Relaxed structures from a DFT study of the reaction Ru(C2H5)Cp(CO)2* → Ru(cyclo[CCHCHCHCH])(C2H5)(CO)2* + H* on Ru(10-15) precovered with 8.9 NH per nm²

They can include metastable forms and reference structures, such as a clean host or a free molecule. Learned potentials proposed many of the starting structures, and made any amorphous part.

A slab (H15N15Ru100), relaxed in rev-vdW-DF2 with the first 50 atoms held:
130
Lattice="14.2115 0 0 -6.4626 11.9131 0 0 0 22.5" pbc="T T F"
Ru 7.378 0.919 6
Ru 6.086 3.301 6
Ru 4.793 5.684 6
Ru 3.501 8.067 6
Ru 2.208 10.449 6
Ru 0.273 0.148 6.134
Ru -1.02 2.53 6.134
Ru -2.312 4.913 6.134
Ru -3.605 7.296 6.134
Ru -4.897 9.678 6.134
Ru 4.793 1.058 6.804
Ru 3.501 3.441 6.804
Ru 2.208 5.824 6.804
Ru 0.916 8.206 6.804
Ru -0.377 10.589 6.804
Ru 11.899 0.287 6.937
Ru 10.607 2.67 6.937
Ru 9.314 5.053 6.937
Ru 8.022 7.435 6.937
Ru 6.729 9.818 6.937
Ru 2.208 1.198 7.607
Ru 0.916 3.581 7.607
Ru -0.377 5.963 7.607
Ru -1.669 8.346 7.607
Ru -2.962 10.729 7.607
Ru 9.314 0.427 7.741
Ru 8.022 2.81 7.741
Ru 6.729 5.192 7.741
Ru 5.437 7.575 7.741
Ru 4.144 9.957 7.741
Ru -0.377 1.338 8.411
Ru -1.669 3.72 8.411
Ru -2.962 6.103 8.411
Ru -4.254 8.485 8.411
Ru -5.547 10.868 8.411
Ru 6.729 0.567 8.544
Ru 5.437 2.949 8.544
Ru 4.144 5.332 8.544
Ru 2.852 7.714 8.544
Ru 1.559 10.097 8.544
Ru 11.25 1.477 9.214
Ru 9.957 3.86 9.214
Ru 8.665 6.242 9.214
Ru 7.372 8.625 9.214
Ru 6.08 11.008 9.214
Ru 4.144 0.706 9.348
Ru 2.852 3.089 9.348
Ru 1.559 5.471 9.348
Ru 0.267 7.854 9.348
Ru -1.026 10.237 9.348
Ru 8.661 1.634 10.005
Ru 7.386 3.985 10.005
Ru 6.087 6.394 10.026
Ru 4.792 8.766 10.005
Ru 3.509 11.146 10.026
Ru 1.562 0.834 10.114
Ru 0.256 3.225 10.11
Ru -1.035 5.604 10.117
Ru -2.326 7.985 10.109
Ru -3.617 10.383 10.115
Ru 6.094 1.765 10.802
Ru 4.784 4.133 10.796
Ru 3.482 6.529 10.801
Ru 2.2 8.891 10.799
Ru 0.902 11.288 10.797
Ru 13.178 0.977 10.928
Ru 11.886 3.374 10.941
Ru 10.602 5.74 10.94
Ru 9.298 8.13 10.929
Ru 8.034 10.525 10.938
Ru 3.446 1.891 11.587
Ru 2.131 4.24 11.564
Ru 0.878 6.644 11.589
Ru -0.456 9.007 11.564
Ru -1.704 11.389 11.587
Ru 10.643 1.106 11.867
Ru 9.318 3.511 11.885
Ru 8.025 5.935 11.867
Ru 6.757 8.262 11.863
Ru 5.441 10.688 11.863
Ru -0.297 4.452 12.348
Ru -1.601 6.853 12.348
Ru -4.16 11.621 12.344
Ru 0.979 2.074 12.366
Ru -2.897 9.217 12.366
Ru 5.352 5.992 12.467
Ru 2.771 10.75 12.467
Ru 7.903 1.139 12.671
Ru 6.555 3.623 12.672
Ru 3.972 8.324 12.658
N 9.55 2.049 13.247
N 8.219 4.503 13.247
Ru 11.361 4.621 13.225
N 5.632 9.22 13.221
Ru 12.66 2.199 13.277
Ru 4.105 3.764 13.324
Ru 2.821 6.177 13.337
Ru 10.039 7.029 13.277
Ru 1.544 8.525 13.335
Ru 8.776 9.339 13.272
Ru 0.229 10.918 13.327
Ru 7.444 11.794 13.273
N 11.79 0.217 13.374
Ru 5.459 1.419 13.352
N 7.903 7.381 13.374
N -5.096 11.112 14.045
N -1.197 3.963 14.082
N -2.5 6.366 14.082
N 0.156 1.622 14.159
H 9.88 2.205 14.209
H 8.531 4.697 14.208
H 7.429 7.119 14.249
N -3.726 8.776 14.159
H 5.973 9.406 14.174
H 4.849 11.876 14.25
N 6.971 0.644 14.417
N 5.632 3.11 14.417
N 3.082 7.842 14.426
N 3.352 4.905 14.702
N 0.772 9.665 14.704
H -0.764 4.157 14.993
H -2.103 6.623 14.993
H -4.673 11.341 14.951
H 0.526 1.833 15.093
H -3.348 8.973 15.094
H 7.26 0.823 15.386
H 5.938 3.255 15.386
H 3.381 8.005 15.394
H 3.848 5.163 15.568
H 1.259 9.938 15.57

A slab (H15N15Ru100), relaxed in rev-vdW-DF2 with the first 50 atoms held:
130
Lattice="14.2115 0 0 -6.4626 11.9131 0 0 0 22.5" pbc="T T F"
Ru 7.378 0.919 6
Ru 6.086 3.301 6
Ru 4.793 5.684 6
Ru 3.501 8.067 6
Ru 2.208 10.449 6
Ru 0.273 0.148 6.134
Ru -1.02 2.53 6.134
Ru -2.312 4.913 6.134
Ru -3.605 7.296 6.134
Ru -4.897 9.678 6.134
Ru 4.793 1.058 6.804
Ru 3.501 3.441 6.804
Ru 2.208 5.824 6.804
Ru 0.916 8.206 6.804
Ru -0.377 10.589 6.804
Ru 11.899 0.287 6.937
Ru 10.607 2.67 6.937
Ru 9.314 5.053 6.937
Ru 8.022 7.435 6.937
Ru 6.729 9.818 6.937
Ru 2.208 1.198 7.607
Ru 0.916 3.581 7.607
Ru -0.377 5.963 7.607
Ru -1.669 8.346 7.607
Ru -2.962 10.729 7.607
Ru 9.314 0.427 7.741
Ru 8.022 2.81 7.741
Ru 6.729 5.192 7.741
Ru 5.437 7.575 7.741
Ru 4.144 9.957 7.741
Ru -0.377 1.338 8.411
Ru -1.669 3.72 8.411
Ru -2.962 6.103 8.411
Ru -4.254 8.485 8.411
Ru -5.547 10.868 8.411
Ru 6.729 0.567 8.544
Ru 5.437 2.949 8.544
Ru 4.144 5.332 8.544
Ru 2.852 7.714 8.544
Ru 1.559 10.097 8.544
Ru 11.25 1.477 9.214
Ru 9.957 3.86 9.214
Ru 8.665 6.242 9.214
Ru 7.372 8.625 9.214
Ru 6.08 11.008 9.214
Ru 4.144 0.706 9.348
Ru 2.852 3.089 9.348
Ru 1.559 5.471 9.348
Ru 0.267 7.854 9.348
Ru -1.026 10.237 9.348
Ru 8.664 1.633 10.002
Ru 7.389 3.987 10.006
Ru 6.094 6.398 10.018
Ru 4.795 8.767 10.003
Ru 3.508 11.148 10.022
Ru 1.557 0.834 10.114
Ru 0.264 3.229 10.11
Ru -1.037 5.6 10.116
Ru -2.33 7.983 10.108
Ru -3.619 10.38 10.114
Ru 6.093 1.755 10.794
Ru 4.787 4.131 10.78
Ru 3.485 6.536 10.784
Ru 2.194 8.895 10.789
Ru 0.902 11.286 10.793
Ru 13.181 0.979 10.929
Ru 11.89 3.373 10.941
Ru 10.599 5.74 10.94
Ru 9.291 8.126 10.931
Ru 8.032 10.521 10.938
Ru 3.438 1.874 11.578
Ru 2.146 4.245 11.593
Ru 0.859 6.646 11.578
Ru -0.462 9.007 11.558
Ru -1.708 11.386 11.582
Ru 10.646 1.107 11.867
Ru 9.326 3.508 11.881
Ru 8.016 5.929 11.875
Ru 6.746 8.259 11.874
Ru 5.445 10.695 11.859
Ru -1.603 6.851 12.347
Ru -4.166 11.619 12.344
Ru 0.975 2.069 12.368
Ru -0.303 4.454 12.352
Ru -2.903 9.214 12.364
Ru 5.307 5.965 12.531
Ru 2.773 10.752 12.458
Ru 3.974 8.375 12.65
Ru 7.909 1.136 12.669
Ru 6.591 3.59 12.652
N 9.555 2.049 13.247
N 8.229 4.491 13.243
Ru 11.361 4.62 13.225
N 5.635 9.242 13.224
Ru 5.457 1.385 13.327
Ru 12.658 2.199 13.282
Ru 4.145 3.821 13.314
Ru 2.878 6.192 13.328
Ru 10.035 7.029 13.282
Ru 1.517 8.52 13.308
Ru 8.775 9.335 13.277
Ru 0.224 10.916 13.316
Ru 7.445 11.796 13.274
N 11.789 0.218 13.374
N 7.91 7.386 13.377
N -5.097 11.109 14.047
N -1.2 3.963 14.088
N -2.503 6.366 14.083
N 0.152 1.621 14.166
H 9.889 2.207 14.208
H 8.535 4.666 14.21
H 7.426 7.119 14.243
N -3.724 8.777 14.161
H 5.963 9.435 14.181
H 4.844 11.871 14.245
N 6.973 0.638 14.409
N 5.635 3.055 14.382
N 4.432 5.496 14.352
N 3.048 7.883 14.397
N 0.75 9.652 14.689
H -0.781 4.159 15.004
H -2.103 6.624 14.992
H -4.672 11.338 14.951
H 0.514 1.82 15.106
H -3.343 8.974 15.094
H 4.701 5.633 15.333
H 7.244 0.821 15.383
H 5.927 3.222 15.352
H 3.353 8.015 15.369
H 1.251 9.922 15.548

A slab (H15N15Ru100), relaxed in rev-vdW-DF2 with the first 50 atoms held:
130
Lattice="14.2115 0 0 -6.4626 11.9131 0 0 0 22.5" pbc="T T F"
Ru 7.378 0.919 6
Ru 6.086 3.301 6
Ru 4.793 5.684 6
Ru 3.501 8.067 6
Ru 2.208 10.449 6
Ru 0.273 0.148 6.134
Ru -1.02 2.53 6.134
Ru -2.312 4.913 6.134
Ru -3.605 7.296 6.134
Ru -4.897 9.678 6.134
Ru 4.793 1.058 6.804
Ru 3.501 3.441 6.804
Ru 2.208 5.824 6.804
Ru 0.916 8.206 6.804
Ru -0.377 10.589 6.804
Ru 11.899 0.287 6.937
Ru 10.607 2.67 6.937
Ru 9.314 5.053 6.937
Ru 8.022 7.435 6.937
Ru 6.729 9.818 6.937
Ru 2.208 1.198 7.607
Ru 0.916 3.581 7.607
Ru -0.377 5.963 7.607
Ru -1.669 8.346 7.607
Ru -2.962 10.729 7.607
Ru 9.314 0.427 7.741
Ru 8.022 2.81 7.741
Ru 6.729 5.192 7.741
Ru 5.437 7.575 7.741
Ru 4.144 9.957 7.741
Ru -0.377 1.338 8.411
Ru -1.669 3.72 8.411
Ru -2.962 6.103 8.411
Ru -4.254 8.485 8.411
Ru -5.547 10.868 8.411
Ru 6.729 0.567 8.544
Ru 5.437 2.949 8.544
Ru 4.144 5.332 8.544
Ru 2.852 7.714 8.544
Ru 1.559 10.097 8.544
Ru 11.25 1.477 9.214
Ru 9.957 3.86 9.214
Ru 8.665 6.242 9.214
Ru 7.372 8.625 9.214
Ru 6.08 11.008 9.214
Ru 4.144 0.706 9.348
Ru 2.852 3.089 9.348
Ru 1.559 5.471 9.348
Ru 0.267 7.854 9.348
Ru -1.026 10.237 9.348
Ru 8.659 1.636 10.009
Ru 7.388 3.984 10.007
Ru 6.093 6.395 10.026
Ru 4.791 8.765 10.008
Ru 3.519 11.149 10.045
Ru 1.569 0.825 10.117
Ru 0.262 3.23 10.104
Ru -1.031 5.601 10.119
Ru -2.322 7.986 10.105
Ru -3.628 10.38 10.126
Ru 6.09 1.76 10.807
Ru 4.79 4.13 10.801
Ru 3.484 6.53 10.799
Ru 2.198 8.886 10.798
Ru 0.897 11.291 10.799
Ru 13.159 0.966 10.926
Ru 11.891 3.368 10.931
Ru 10.608 5.742 10.941
Ru 9.305 8.126 10.924
Ru 8.018 10.521 10.935
Ru 3.456 1.905 11.63
Ru 2.133 4.243 11.575
Ru 0.878 6.638 11.594
Ru -0.449 9.008 11.563
Ru -1.68 11.361 11.563
Ru 10.617 1.081 11.831
Ru 5.408 10.685 11.829
Ru 9.332 3.517 11.879
Ru 8.033 5.937 11.872
Ru 6.766 8.26 11.857
Ru 0.883 2.051 12.289
Ru -0.29 4.429 12.35
Ru -1.608 6.851 12.35
Ru -2.893 9.216 12.364
Ru -4.15 11.652 12.428
Ru 5.356 5.996 12.468
Ru 2.766 10.748 12.471
Ru 7.901 1.152 12.647
Ru 6.579 3.608 12.681
Ru 3.969 8.328 12.655
N 9.559 2.038 13.23
Ru 12.622 2.168 13.185
N 8.236 4.502 13.247
Ru 11.398 4.624 13.225
N 5.631 9.235 13.197
Ru 7.395 11.78 13.182
Ru 4.149 3.848 13.341
Ru 2.824 6.194 13.341
Ru 10.051 7.04 13.291
Ru 1.54 8.535 13.341
Ru 8.791 9.352 13.251
Ru 0.248 10.92 13.335
N 11.869 0.269 13.425
Ru 5.433 1.411 13.406
N 7.905 7.389 13.375
N 3.404 1.06 13.543
N -1.147 3.861 14.087
N -2.484 6.365 14.101
H 5.966 9.436 14.149
N -5.202 11.152 14.089
H 9.893 2.188 14.192
H 8.548 4.691 14.21
H 7.424 7.125 14.246
N -3.72 8.803 14.162
H 2.859 1.565 14.265
H 4.875 11.899 14.259
N 6.988 0.67 14.4
N 5.646 3.14 14.444
N 3.082 7.857 14.426
N 3.403 4.972 14.73
N 0.799 9.685 14.72
H -0.697 4.069 14.986
H -2.078 6.636 15.005
H -4.764 11.359 14.995
H -3.336 9.016 15.091
H 7.291 0.865 15.362
H 5.942 3.312 15.412
H 3.379 8.009 15.397
H 3.899 5.263 15.584
H 1.298 9.956 15.579

A slab (H15N15Ru100), relaxed in rev-vdW-DF2 with the first 50 atoms held:
130
Lattice="14.2115 0 0 -6.4626 11.9131 0 0 0 22.5" pbc="T T F"
Ru 7.378 0.919 6
Ru 6.086 3.301 6
Ru 4.793 5.684 6
Ru 3.501 8.067 6
Ru 2.208 10.449 6
Ru 0.273 0.148 6.134
Ru -1.02 2.53 6.134
Ru -2.312 4.913 6.134
Ru -3.605 7.296 6.134
Ru -4.897 9.678 6.134
Ru 4.793 1.058 6.804
Ru 3.501 3.441 6.804
Ru 2.208 5.824 6.804
Ru 0.916 8.206 6.804
Ru -0.377 10.589 6.804
Ru 11.899 0.287 6.937
Ru 10.607 2.67 6.937
Ru 9.314 5.053 6.937
Ru 8.022 7.435 6.937
Ru 6.729 9.818 6.937
Ru 2.208 1.198 7.607
Ru 0.916 3.581 7.607
Ru -0.377 5.963 7.607
Ru -1.669 8.346 7.607
Ru -2.962 10.729 7.607
Ru 9.314 0.427 7.741
Ru 8.022 2.81 7.741
Ru 6.729 5.192 7.741
Ru 5.437 7.575 7.741
Ru 4.144 9.957 7.741
Ru -0.377 1.338 8.411
Ru -1.669 3.72 8.411
Ru -2.962 6.103 8.411
Ru -4.254 8.485 8.411
Ru -5.547 10.868 8.411
Ru 6.729 0.567 8.544
Ru 5.437 2.949 8.544
Ru 4.144 5.332 8.544
Ru 2.852 7.714 8.544
Ru 1.559 10.097 8.544
Ru 11.25 1.477 9.214
Ru 9.957 3.86 9.214
Ru 8.665 6.242 9.214
Ru 7.372 8.625 9.214
Ru 6.08 11.008 9.214
Ru 4.144 0.706 9.348
Ru 2.852 3.089 9.348
Ru 1.559 5.471 9.348
Ru 0.267 7.854 9.348
Ru -1.026 10.237 9.348
Ru 8.654 1.629 10.004
Ru 7.383 3.996 10.002
Ru 6.092 6.391 10.028
Ru 4.793 8.771 10.009
Ru 3.516 11.148 10.017
Ru 1.563 0.838 10.115
Ru 0.258 3.225 10.11
Ru -1.036 5.604 10.117
Ru -2.309 7.99 10.113
Ru -3.625 10.377 10.113
Ru 6.066 1.762 10.798
Ru 4.786 4.135 10.799
Ru 3.484 6.527 10.799
Ru 2.211 8.897 10.79
Ru 0.884 11.283 10.772
Ru 13.174 0.974 10.929
Ru 11.889 3.372 10.941
Ru 10.608 5.746 10.94
Ru 9.301 8.127 10.929
Ru 8.026 10.526 10.937
Ru 3.465 1.886 11.598
Ru 2.136 4.234 11.566
Ru 0.874 6.633 11.585
Ru -0.43 9.037 11.608
Ru -1.736 11.386 11.557
Ru 10.633 1.107 11.898
Ru 9.335 3.512 11.893
Ru 8.029 5.932 11.868
Ru 6.765 8.257 11.858
Ru 5.445 10.682 11.87
Ru -0.291 4.454 12.349
Ru -4.158 11.615 12.338
Ru 0.974 2.074 12.363
Ru -1.597 6.85 12.351
Ru -2.901 9.221 12.363
Ru 7.958 1.216 12.482
Ru 5.356 5.99 12.469
Ru 2.674 10.766 12.541
Ru 6.553 3.579 12.658
Ru 4.015 8.308 12.657
N 8.21 4.493 13.241
Ru 11.368 4.626 13.225
N 5.656 9.215 13.221
Ru 5.416 1.412 13.339
N 9.538 2.058 13.284
Ru 12.664 2.196 13.284
Ru 4.132 3.763 13.34
Ru 2.812 6.168 13.322
Ru 10.041 7.026 13.284
Ru 8.784 9.338 13.27
Ru 0.263 10.933 13.321
Ru 7.445 11.796 13.278
N 11.802 0.216 13.377
N 7.909 7.379 13.374
Ru 1.592 8.6 13.354
N -5.091 11.112 14.041
N -1.192 3.962 14.081
N -2.495 6.368 14.088
N 0.166 1.623 14.162
H 9.871 2.239 14.242
H 8.523 4.673 14.204
H 7.432 7.12 14.249
N -3.72 8.779 14.159
H 5.999 9.386 14.177
H 4.86 11.874 14.25
N 5.679 3.075 14.428
N 3.1 7.805 14.411
N 1.842 10.323 14.374
N 5.876 0.092 14.695
N 3.365 4.914 14.699
H -4.649 11.343 14.938
H -0.756 4.157 14.99
H -2.11 6.616 15.007
H 0.537 1.83 15.097
H -3.347 8.991 15.092
H 2.144 10.454 15.346
H 5.988 3.252 15.391
H 3.393 7.98 15.38
H 6.352 0.335 15.576
H 3.851 5.19 15.565
